Relaxed structures from a DFT study of these cases:
- an In vacancy with added H near the interface of amorphous Al2O3 on amorphous In3GaZn2O8
- an In vacancy near the interface of amorphous Al2O3 on amorphous In3GaZn2O8

They can include metastable forms and reference structures, such as a clean host or a free molecule. Learned potentials proposed many of the starting structures, and made any amorphous part.

A periodic cell (Al52Ga10HIn29O158Zn20, charge +3, net moment 1 μB), relaxed in r2SCAN:
270
Lattice="11 0 0 0 11 0 0 0 26.1985" pbc="T T T"
O 0.32 10.081 0.225
O 7.528 9.497 0.256
In 8.253 3.549 0.381
In 2.558 3.792 0.635
O 5.548 7.17 0.63
Zn 6.909 0.26 0.799
Zn 3.583 0.379 0.778
O 9.223 5.208 1.038
Ga 5.731 5.288 1.059
In 3.479 7.486 1.126
In 9.391 9.135 1.059
O 5.973 3.24 1.16
O 1.326 7.757 1.187
O 3.851 5.249 1.444
In 0.087 6.064 1.415
Zn 0.057 2.522 1.603
O 9.198 2.28 1.713
O 3.27 9.709 1.749
O 3.29 2.091 1.923
Zn 1.337 9.726 1.959
O 1.041 4.056 2.301
O 5.822 0.179 2.434
O 9.435 7.54 2.421
O 0.864 0.858 2.512
O 8.835 10.57 2.541
Zn 8.444 5.789 2.711
In 5.323 2.188 2.796
O 6.515 5.649 2.793
O 3.94 7.301 3.206
Ga 10.325 0.188 3.401
Zn 4.07 5.221 3.432
Ga 2.305 1.608 3.459
Zn 8.865 2.815 3.507
O 0.211 9.516 3.635
In 4.266 9.517 3.579
O 0.56 6.577 3.669
O 7.167 2.057 3.942
O 9.426 4.571 4.053
Ga 10.186 7.803 4.118
In 7.251 10.752 4.067
O 4.669 3.562 4.25
O 6.146 8.979 4.18
O 3.446 0.397 4.295
Zn 2.311 7.177 4.317
In 0.631 4.505 4.351
In 6.364 6.947 4.537
O 10.069 1.559 4.564
O 1.749 2.631 4.904
O 2.635 5.342 4.88
O 8.514 7.182 5.022
O 2.91 8.793 5.248
Zn 1.149 9.585 5.353
In 6.297 2.961 5.615
O 8.742 10.225 5.588
O 6.222 0.533 5.845
O 6.809 5.069 5.791
O 10.818 8.18 5.936
Zn 4.205 0.571 6.036
In 8.928 5.1 6.061
In 3.16 3.894 6.185
O 5.125 7.082 6.247
In 9.191 1.094 6.382
O 0.07 4.888 6.38
Zn 1.146 1.639 6.519
O 4.546 2.396 6.671
O 8.086 2.962 6.786
In 8.837 8.463 6.803
O 1.18 10.715 6.881
Zn 0.37 6.636 7.07
In 3.831 8.353 7.132
Zn 5.757 5.644 7.329
O 10.569 1.993 7.576
O 2.139 2.83 7.745
O 9.29 6.51 7.693
O 4.309 10.391 7.704
In 6.434 10.824 7.759
O 1.78 7.818 7.919
O 7.178 8.897 8.015
O 4.186 4.718 8.082
Ga 0.944 9.516 8.217
O 8.393 0.467 8.324
In 4.049 2.583 8.722
In 7.977 2.51 8.835
O 10.193 9.222 8.846
O 6.019 1.643 9.003
In 0.414 3.131 9.045
O 6.516 5.831 9.149
Zn 8.569 5.626 9.248
O 4.415 8.11 9.254
O 9.335 3.886 9.675
In 6.523 7.924 9.705
Zn 2.192 7.584 9.895
O 1.825 9.739 9.858
In 3.976 10.116 9.954
In 9.467 0.017 10.053
O 3.362 1.139 10.102
In 4.583 5.398 10.099
O 10.865 1.469 10.39
O 1.881 3.709 10.382
Ga 10.131 8.061 10.362
O 8.473 7.226 10.47
Zn 1.52 0.546 10.632
O 0.446 6.872 10.607
H 6.788 10.594 10.646
O 4.691 3.39 10.7
O 6.138 9.89 10.795
O 8.017 1.547 10.879
Zn 6.046 1.977 11.024
O 3.083 6.388 11.049
O 9.943 9.559 11.524
Ga 3.064 2.712 11.562
O 5.982 6.586 11.637
In 9.322 2.858 11.849
In 1.46 5.293 11.816
O 3.76 9.68 12.066
Zn 8.11 6.302 12.168
O 2.11 1.262 12.353
O 10.861 4.033 12.424
O 7.984 4.47 12.527
O 5.359 1.341 12.693
O 5.112 6.815 12.728
O 2.913 4.029 12.839
Zn 5.348 10.411 12.86
O 10.04 1.371 13.303
O 8.56 7.775 13.35
O 5.345 7.931 13.34
Ga 9.927 9.074 13.304
In 2.339 9.648 13.452
Ga 0.851 1.482 13.634
O 0.643 8.391 13.678
O 0.978 5.702 14.021
Ga 5.918 2.161 14.209
Al 0.003 4.263 14.153
Al 7.596 4.258 14.249
O 5.738 3.993 14.253
Zn 3.863 4.477 14.339
O 7.737 2.45 14.459
O 6.273 10.276 14.575
O 1.274 10.964 14.598
In 7.153 8.389 14.713
O 0.93 2.905 14.762
O 9.437 4.565 14.927
Al 0.733 7.133 14.94
O 9.41 9.938 14.855
In 9.16 1.101 15.224
O 7.314 5.828 15.286
O 3.051 9.236 15.449
O 4.049 5.872 15.775
O 10.171 7.281 15.794
O 5.236 1.548 15.857
Al 8.997 5.953 15.965
O 5.603 7.701 16.042
Al 3.659 7.666 16.12
Al 6.108 0.015 16.204
O 1.935 6.932 16.187
Al 1.883 10.478 16.242
O 3.039 3.574 16.253
Al 9.773 8.982 16.347
Al 5.784 5.854 16.354
Al 1.234 2.644 16.539
O 7.772 0.396 16.724
O 10.387 2.062 16.702
Al 2.32 5.202 16.665
O 8.086 8.491 16.677
O 2.105 1.131 16.817
Al 4.545 2.861 16.924
O 0.333 9.682 16.905
O 0.632 4.352 16.981
O 5.745 4.191 17.15
Al 9.754 3.55 17.443
O 5.47 9.85 17.374
O 8.869 5.124 17.497
Al 6.548 8.28 17.558
O 8.017 2.862 17.846
O 3.838 7.785 17.936
O 6.621 6.4 17.966
Al 7.243 4.448 18.126
O 2.62 10.217 18.088
Al 7.885 1.189 18.324
O 4.228 2.036 18.42
O 2.535 5.337 18.414
Al 4.125 9.444 18.441
Al 2.551 1.133 18.672
O 1.426 2.596 18.7
Al 0.836 9.622 18.654
Al 2.69 6.963 19.019
Al 1.111 4.392 19.1
O 6.461 0.578 19.176
O 10.206 3.498 19.197
O 1.324 8.019 19.175
O 10.142 9.11 19.236
O 9.335 0.856 19.309
O 6.8 8.554 19.287
O 0.027 5.771 19.435
O 0.847 0.228 19.491
Al 10.89 1.84 19.497
Al 7.198 6.805 19.72
O 7.495 4.766 19.869
Al 10.65 7.458 19.919
Al 5.078 1.56 19.959
Al 9.426 5.057 19.985
O 8.915 6.83 20.032
O 4.522 9.379 20.187
O 3.363 0.871 20.342
Al 9.448 10.349 20.259
Al 6.368 10.009 20.356
O 3.424 6.791 20.588
O 1.837 4.319 20.88
O 5.915 6.409 20.891
O 5.899 2.861 20.954
O 7.963 10.241 21.104
O 0.455 1.914 21.22
Al 6.101 4.655 21.346
Al 0.951 0.205 21.447
O 5.55 0.4 21.405
Al 4.819 7.774 21.368
O 2.07 9.846 21.533
Al 3.781 10.514 21.508
O 0.137 7.451 21.627
O 9.823 4.656 21.652
Al 2.921 5.504 21.675
O 10.415 10.411 21.707
O 6.161 8.819 21.996
Al 1.351 3.107 22.081
O 4.342 4.584 22.22
Al 6.483 1.715 22.307
Al 1.683 8.178 22.407
Al 0.09 5.783 22.551
O 3.595 8.307 22.609
O 8.148 2.297 22.693
Al 7.549 9.597 22.701
O 7.163 4.867 22.833
O 1.864 6.32 22.82
O 2.741 2.414 22.991
Al 8.787 4.083 22.978
O 0.631 4.061 23.326
O 3.954 10.937 23.309
O 0.98 0.435 23.412
Al 10.451 10.035 23.425
Al 4.11 3.404 23.521
O 8.98 8.925 23.49
O 7.014 0.105 23.6
O 5.563 2.405 23.692
O 9.816 5.905 23.801
Al 2.609 0.868 23.886
O 0.731 8.829 23.872
O 4.989 6.472 24.047
Al 6.528 5.783 24.235
Al 4.106 7.925 24.237
Al 8.492 1.487 24.267
Al 9.228 7.398 24.437
Al 5.381 10.823 24.37
O 9.81 0.339 24.577
O 9.317 3.377 24.604
O 5.343 9.119 24.841
O 7.526 7.138 24.851
Al 0.045 3.88 24.955
O 3.979 3.413 25.301
Al 0.49 0.63 25.39
O 2.783 8.046 25.373
O 2.307 0.621 25.562
Al 5.663 2.619 25.597
O 6.562 4.624 25.574
Al 0.994 8.421 25.636
O 7.43 1.81 25.67
O 5.155 0.795 25.845
O 10.246 7.769 25.825
Al 6.513 8.226 25.836
O 0.442 2.365 25.858
O 0.99 4.98 25.971

A periodic cell (Al52Ga10HIn29O158Zn20, charge +2), relaxed in r2SCAN:
270
Lattice="11 0 0 0 11 0 0 0 26.1985" pbc="T T T"
O 0.306 10.092 0.212
O 7.519 9.5 0.251
In 8.226 3.543 0.387
O 5.52 7.168 0.612
In 2.532 3.771 0.656
Zn 6.926 0.268 0.824
Zn 3.566 0.382 0.776
O 9.207 5.205 1.001
Ga 5.705 5.282 1.055
In 3.453 7.483 1.116
In 9.388 9.156 1.057
O 5.948 3.221 1.17
O 1.309 7.766 1.168
O 3.83 5.24 1.444
In 0.069 6.066 1.387
Zn 0.029 2.438 1.633
O 9.158 2.267 1.708
O 3.255 9.713 1.74
O 3.271 2.068 1.937
Zn 1.321 9.756 1.955
O 1.022 3.991 2.279
O 5.836 0.16 2.442
O 9.438 7.525 2.367
O 8.829 10.574 2.545
O 0.848 0.814 2.588
Zn 8.447 5.771 2.696
In 5.299 2.165 2.82
O 6.514 5.653 2.758
O 3.947 7.303 3.177
Zn 4.08 5.219 3.438
Ga 10.284 0.126 3.519
Ga 2.316 1.569 3.495
Zn 8.84 2.788 3.509
O 0.568 6.538 3.598
O 0.214 9.472 3.614
In 4.269 9.515 3.559
O 7.139 2.03 3.964
O 9.426 4.551 4.011
Ga 10.204 7.77 4.057
In 7.244 10.759 4.116
O 6.13 8.994 4.244
O 3.578 0.44 4.292
O 4.681 3.569 4.264
In 0.632 4.47 4.314
Zn 2.307 7.158 4.281
In 6.37 6.94 4.504
O 10.06 1.591 4.586
O 2.616 5.32 4.849
O 1.758 2.607 4.925
O 8.523 7.16 4.939
O 2.88 8.797 5.186
Zn 1.125 9.568 5.365
O 8.905 10.24 5.451
In 6.307 2.937 5.659
O 6.841 5.06 5.726
O 10.831 8.134 5.864
O 6.396 0.55 6.023
In 8.949 5.066 6.032
Zn 4.343 0.516 6.06
O 4.991 6.934 6.098
In 3.16 3.88 6.167
O 0.091 4.874 6.326
In 9.161 1.092 6.405
Zn 1.111 1.679 6.562
O 4.529 2.375 6.665
In 8.866 8.456 6.685
O 8.118 3.014 6.783
O 1.109 10.741 6.86
Zn 0.374 6.62 7.031
In 3.836 8.293 7.045
Zn 5.787 5.636 7.251
O 10.528 2.079 7.592
O 9.351 6.509 7.627
O 4.316 10.287 7.624
O 7.134 8.775 7.718
O 2.138 2.858 7.794
O 1.741 7.843 7.857
In 6.452 10.776 8.005
O 4.206 4.726 8.058
Ga 0.958 9.57 8.231
O 8.437 0.472 8.347
In 4.071 2.608 8.73
In 8.067 2.558 8.833
O 10.227 9.266 8.875
O 6.084 1.826 8.977
O 6.618 5.824 9.02
In 0.432 3.152 9.099
Zn 8.642 5.655 9.194
O 4.332 7.859 9.152
In 6.596 7.963 9.546
O 9.403 3.94 9.721
Zn 2.226 7.618 9.78
O 1.895 9.734 9.851
In 4.049 10.028 9.887
O 3.509 1.063 10.02
In 4.683 5.483 9.99
In 9.459 0.07 10.128
O 6.14 9.982 10.095
O 10.99 1.426 10.361
O 1.849 3.958 10.416
O 8.553 7.252 10.406
Ga 10.175 8.121 10.369
Zn 1.706 0.639 10.612
O 0.539 6.965 10.638
O 4.644 3.484 10.721
O 8.074 1.622 10.869
Zn 6.001 1.776 10.931
O 3.143 6.511 11.154
O 6.023 6.712 11.399
Ga 3.047 3.053 11.641
O 9.959 9.584 11.558
H 3.71 7.113 11.683
In 9.264 2.934 11.909
In 1.313 5.426 11.904
Zn 8.009 6.393 12.088
O 3.738 9.701 12.101
O 2.191 1.543 12.316
O 5.272 7.614 12.265
O 10.87 3.996 12.5
O 8.026 4.585 12.584
O 5.422 1.383 12.697
O 2.928 4.38 12.905
Zn 5.168 10.53 13.012
O 10.067 1.405 13.294
O 8.45 7.837 13.335
Ga 9.826 9.111 13.327
In 2.274 9.571 13.453
Ga 0.888 1.568 13.587
O 5.265 7.074 13.573
O 0.557 8.412 13.727
Zn 4.261 5.159 13.928
O 0.817 5.78 14.029
Ga 5.922 2.247 14.209
Al 10.962 4.279 14.232
O 5.79 4.069 14.255
Al 7.625 4.326 14.29
O 7.754 2.501 14.442
O 1.347 0.029 14.528
In 6.911 8.201 14.645
O 6.174 10.176 14.595
O 0.921 2.934 14.798
O 9.419 10.016 14.867
O 9.408 4.587 15.04
Al 0.66 7.173 15.01
In 9.176 1.143 15.217
O 7.284 5.855 15.382
O 2.988 9.201 15.454
O 5.239 1.557 15.825
O 4.009 5.835 15.841
O 10.114 7.321 15.86
Al 8.95 6.002 16.069
O 5.508 7.678 16.133
Al 6.091 -0.001 16.191
O 1.899 6.9 16.197
Al 3.602 7.645 16.166
Al 1.837 10.483 16.212
Al 9.679 9.033 16.341
O 2.96 3.514 16.403
Al 5.731 5.837 16.456
Al 1.249 2.655 16.572
O 7.998 8.497 16.618
O 7.75 0.404 16.706
O 10.374 2.065 16.721
Al 2.345 5.166 16.663
O 2.054 1.104 16.83
Al 4.502 2.841 16.922
O 0.287 9.695 16.882
O 0.58 4.358 17.012
O 5.713 4.166 17.203
Al 9.76 3.576 17.436
O 5.432 9.868 17.391
O 8.849 5.146 17.587
Al 6.515 8.3 17.566
O 8.01 2.865 17.837
O 6.589 6.395 18.014
O 3.777 7.79 17.972
O 2.579 10.206 18.096
Al 7.222 4.424 18.166
Al 7.869 1.191 18.309
O 4.219 1.97 18.407
O 2.5 5.345 18.426
Al 4.086 9.448 18.452
Al 0.795 9.626 18.633
Al 2.523 1.116 18.671
O 1.406 2.588 18.714
Al 2.631 6.963 19.04
Al 1.078 4.394 19.092
O 6.46 0.579 19.186
O 10.188 3.499 19.206
O 1.273 8.029 19.182
O 10.093 9.113 19.22
O 9.311 0.859 19.307
O 6.784 8.563 19.292
O 0.001 5.779 19.448
O 0.812 0.22 19.495
Al 10.866 1.842 19.494
Al 7.169 6.813 19.739
O 7.466 4.749 19.905
Al 10.613 7.465 19.924
Al 5.056 1.546 19.958
Al 9.401 5.057 19.98
O 8.882 6.832 20.052
O 4.501 9.378 20.194
Al 9.423 10.355 20.257
O 3.33 0.867 20.354
Al 6.35 10.014 20.358
O 3.383 6.797 20.604
O 1.806 4.32 20.888
O 5.881 6.408 20.899
O 5.862 2.854 20.958
O 7.943 10.244 21.112
O 0.428 1.909 21.222
Al 0.931 0.201 21.439
O 5.525 0.394 21.405
Al 6.077 4.65 21.352
Al 4.791 7.774 21.372
O 2.048 9.842 21.537
Al 3.757 10.509 21.515
O 9.801 4.656 21.65
O 0.111 7.454 21.632
Al 2.893 5.5 21.683
O 10.396 10.405 21.702
O 6.141 8.813 21.995
Al 1.321 3.104 22.083
O 4.315 4.582 22.226
Al 6.457 1.711 22.311
Al 1.66 8.177 22.409
Al 0.063 5.78 22.55
O 3.575 8.314 22.613
O 8.121 2.302 22.689
Al 7.523 9.597 22.704
O 7.138 4.866 22.84
O 1.836 6.32 22.827
O 2.716 2.416 22.991
Al 8.766 4.092 22.979
O 0.602 4.054 23.333
O 3.936 10.937 23.314
O 0.961 0.438 23.412
Al 10.425 10.031 23.42
Al 4.085 3.402 23.529
O 8.955 8.921 23.488
O 6.988 0.107 23.595
O 5.537 2.401 23.697
O 9.781 5.902 23.794
Al 2.591 0.871 23.883
O 0.712 8.836 23.867
O 4.966 6.472 24.036
Al 6.502 5.782 24.241
Al 4.095 7.929 24.237
Al 8.478 1.502 24.265
Al 9.203 7.396 24.437
Al 5.364 10.826 24.377
O 9.787 0.34 24.564
O 9.294 3.369 24.6
O 5.334 9.119 24.836
O 7.503 7.134 24.853
Al 0.022 3.868 24.968
O 3.951 3.402 25.309
Al 0.471 0.631 25.374
O 2.768 8.056 25.362
O 2.289 0.632 25.559
Al 5.637 2.61 25.609
O 6.528 4.616 25.576
Al 0.978 8.43 25.63
O 7.409 1.806 25.666
O 10.231 7.779 25.81
Al 6.5 8.23 25.841
O 5.137 0.79 25.852
O 0.407 2.352 25.87
O 0.979 4.973 25.965

A periodic cell (Al52Ga10HIn29O158Zn20, charge +4), relaxed in r2SCAN:
270
Lattice="11 0 0 0 11 0 0 0 26.1985" pbc="T T T"
O 0.348 10.124 0.217
In 8.279 3.548 0.294
O 7.526 9.476 0.265
In 2.557 3.797 0.617
O 5.567 7.135 0.625
Zn 6.865 0.218 0.819
Zn 3.555 0.4 0.78
O 9.253 5.186 1.049
Ga 5.732 5.256 1.065
In 3.499 7.487 1.127
In 9.4 9.175 1.082
O 5.963 3.221 1.155
O 1.349 7.785 1.204
O 3.853 5.243 1.448
In 0.114 6.087 1.43
Zn 0.073 2.536 1.571
O 9.201 2.346 1.714
O 3.277 9.725 1.743
O 3.286 2.106 1.925
Zn 1.341 9.751 1.958
O 1.037 4.062 2.306
O 9.415 7.552 2.428
O 5.812 0.174 2.464
O 0.857 0.885 2.517
O 8.832 10.636 2.525
Zn 8.443 5.795 2.701
In 5.314 2.194 2.804
O 6.521 5.636 2.797
O 3.954 7.31 3.206
Ga 10.33 0.206 3.418
Zn 4.061 5.225 3.43
Ga 2.303 1.628 3.463
Zn 8.853 2.837 3.509
O 0.198 9.53 3.627
In 4.271 9.539 3.575
O 0.556 6.588 3.661
O 7.164 2.073 3.939
O 9.415 4.585 4.055
Ga 10.174 7.804 4.123
In 7.25 10.763 4.084
O 6.138 8.991 4.217
O 3.452 0.42 4.294
O 4.67 3.574 4.258
Zn 2.312 7.19 4.306
In 0.626 4.512 4.351
In 6.357 6.949 4.532
O 10.054 1.587 4.564
O 1.75 2.645 4.912
O 2.627 5.353 4.871
O 8.503 7.188 5.03
O 2.901 8.811 5.236
Zn 1.138 9.591 5.35
In 6.299 2.971 5.622
O 8.757 10.235 5.576
O 6.805 5.081 5.808
O 6.237 0.562 5.857
O 10.813 8.185 5.928
Zn 4.211 0.589 6.035
In 8.925 5.112 6.07
In 3.162 3.915 6.183
O 5.078 7.053 6.224
In 9.193 1.101 6.388
O 0.067 4.907 6.372
Zn 1.153 1.659 6.525
O 4.543 2.415 6.676
O 8.09 2.973 6.791
In 8.836 8.472 6.806
O 1.13 10.735 6.87
Zn 0.37 6.648 7.076
In 3.82 8.36 7.123
Zn 5.745 5.658 7.336
O 10.573 2.049 7.548
O 2.132 2.856 7.747
O 9.294 6.519 7.697
O 4.304 10.399 7.685
In 6.431 10.831 7.769
O 1.773 7.836 7.91
O 7.157 8.892 7.991
O 4.175 4.738 8.092
Ga 0.928 9.529 8.212
O 8.397 0.478 8.322
In 4.045 2.602 8.725
In 7.964 2.52 8.842
O 10.178 9.228 8.84
O 6.011 1.65 9.006
In 0.403 3.151 9.059
O 6.507 5.832 9.143
O 4.397 8.116 9.243
Zn 8.567 5.633 9.252
O 9.328 3.892 9.676
In 6.517 7.932 9.7
O 1.817 9.751 9.843
Zn 2.206 7.61 9.895
In 3.969 10.138 9.934
In 9.455 0.02 10.066
O 3.345 1.157 10.085
In 4.583 5.408 10.121
O 10.862 1.471 10.368
O 1.876 3.743 10.379
Ga 10.128 8.066 10.358
O 8.471 7.232 10.466
Zn 1.514 0.549 10.636
O 0.456 6.887 10.593
H 6.772 10.617 10.627
O 4.684 3.394 10.709
O 6.122 9.906 10.739
O 8.01 1.548 10.878
Zn 6.026 1.961 11.03
O 3.081 6.407 11.061
O 9.945 9.559 11.525
Ga 3.043 2.735 11.556
O 5.986 6.626 11.62
In 1.443 5.319 11.82
In 9.304 2.861 11.861
O 3.725 9.716 12.038
Zn 8.098 6.314 12.171
O 2.097 1.293 12.343
O 10.854 4.034 12.413
O 7.969 4.478 12.522
O 5.369 1.291 12.691
O 5.134 6.97 12.684
O 2.908 4.057 12.833
Zn 5.342 10.352 12.87
O 10.037 1.371 13.3
O 5.497 8.109 13.256
Ga 9.931 9.069 13.306
O 8.592 7.751 13.37
In 2.336 9.633 13.45
Ga 0.847 1.484 13.635
O 0.644 8.383 13.682
O 0.967 5.7 14.022
Al 10.992 4.261 14.143
Ga 5.92 2.133 14.2
O 5.731 3.967 14.241
Al 7.583 4.252 14.246
Zn 3.875 4.491 14.325
O 7.737 2.444 14.447
O 6.296 10.292 14.582
O 1.279 10.963 14.589
In 7.157 8.384 14.711
O 0.92 2.909 14.765
O 9.43 4.561 14.918
Al 0.729 7.128 14.948
O 9.416 9.938 14.855
In 9.156 1.097 15.225
O 7.306 5.815 15.289
O 3.049 9.228 15.445
O 4.048 5.864 15.775
O 10.171 7.273 15.806
O 5.239 1.543 15.857
Al 8.992 5.944 15.96
O 5.598 7.694 16.044
Al 3.66 7.662 16.119
Al 6.114 0.014 16.208
O 1.935 6.923 16.19
Al 1.878 10.472 16.234
O 3.032 3.565 16.254
Al 9.771 8.977 16.343
Al 5.783 5.851 16.358
Al 1.228 2.638 16.538
O 7.776 0.393 16.735
O 10.382 2.06 16.71
Al 2.326 5.194 16.663
O 8.084 8.489 16.677
O 2.095 1.123 16.816
Al 4.544 2.857 16.913
O 0.331 9.675 16.905
O 0.631 4.343 17.015
O 5.744 4.187 17.153
O 5.473 9.849 17.38
Al 9.748 3.541 17.461
O 8.87 5.117 17.495
Al 6.546 8.278 17.555
O 8.014 2.856 17.864
O 3.838 7.786 17.934
O 6.625 6.394 17.972
Al 7.245 4.445 18.126
O 2.616 10.21 18.091
Al 7.887 1.181 18.332
O 4.224 2.023 18.407
O 2.536 5.332 18.413
Al 4.126 9.443 18.442
Al 2.548 1.121 18.663
O 1.42 2.577 18.708
Al 0.834 9.614 18.65
Al 2.692 6.96 19.006
Al 1.113 4.376 19.084
O 6.465 0.565 19.193
O 10.198 3.491 19.223
O 1.318 8.005 19.175
O 10.14 9.098 19.242
O 9.332 0.848 19.326
O 6.809 8.549 19.288
O 0.843 0.211 19.504
Al 10.889 1.828 19.504
O 0.033 5.75 19.489
Al 7.204 6.803 19.717
Al 5.07 1.544 19.936
O 7.5 4.756 19.876
Al 10.651 7.452 19.914
Al 9.422 5.04 20.029
O 8.921 6.82 20.053
O 4.527 9.371 20.191
O 3.369 0.856 20.335
Al 9.45 10.337 20.268
Al 6.375 9.996 20.361
O 3.439 6.783 20.568
O 5.889 2.855 20.929
O 1.853 4.293 20.859
O 5.923 6.402 20.891
O 7.968 10.22 21.123
O 0.449 1.902 21.232
Al 6.094 4.652 21.327
Al 0.95 0.192 21.446
O 5.547 0.386 21.421
Al 4.821 7.764 21.358
O 2.079 9.84 21.547
Al 3.786 10.508 21.512
Al 2.939 5.481 21.63
O 0.153 7.437 21.632
O 9.776 4.662 21.723
O 10.425 10.383 21.714
O 6.163 8.794 21.996
Al 1.377 3.087 22.071
O 4.348 4.568 22.204
Al 6.431 1.725 22.27
Al 1.71 8.185 22.42
Al 0.118 5.756 22.575
O 3.609 8.286 22.614
O 8.121 2.173 22.701
Al 7.566 9.526 22.7
O 7.157 4.801 22.82
O 1.888 6.321 22.767
Al 8.716 3.904 22.927
O 2.767 2.386 22.964
O 0.692 4.066 23.309
O 3.946 10.908 23.328
O 0.975 0.425 23.429
Al 10.474 10.014 23.434
Al 4.114 3.396 23.516
O 9.011 8.885 23.487
O 7.023 0.003 23.658
O 5.564 2.381 23.688
Al 2.609 0.866 23.889
O 0.752 8.813 23.881
O 10.069 5.966 23.959
O 5.016 6.436 24.04
Al 8.349 1.247 24.248
Al 6.557 5.747 24.226
Al 4.121 7.879 24.239
Al 5.364 10.766 24.39
Al 9.287 7.396 24.482
O 9.793 0.296 24.577
O 9.294 3.495 24.57
O 7.569 7.097 24.842
Al 0.001 4.032 24.916
O 5.351 9.068 24.851
O 3.987 3.407 25.292
Al 0.467 0.689 25.373
O 2.795 8.023 25.372
O 2.29 0.723 25.573
Al 5.656 2.597 25.603
O 6.569 4.596 25.571
O 7.428 1.774 25.673
Al 1.012 8.44 25.655
O 5.147 0.767 25.848
O 0.365 2.435 25.823
Al 6.541 8.184 25.834
O 10.254 7.822 25.887
O 1.025 5.021 25.985
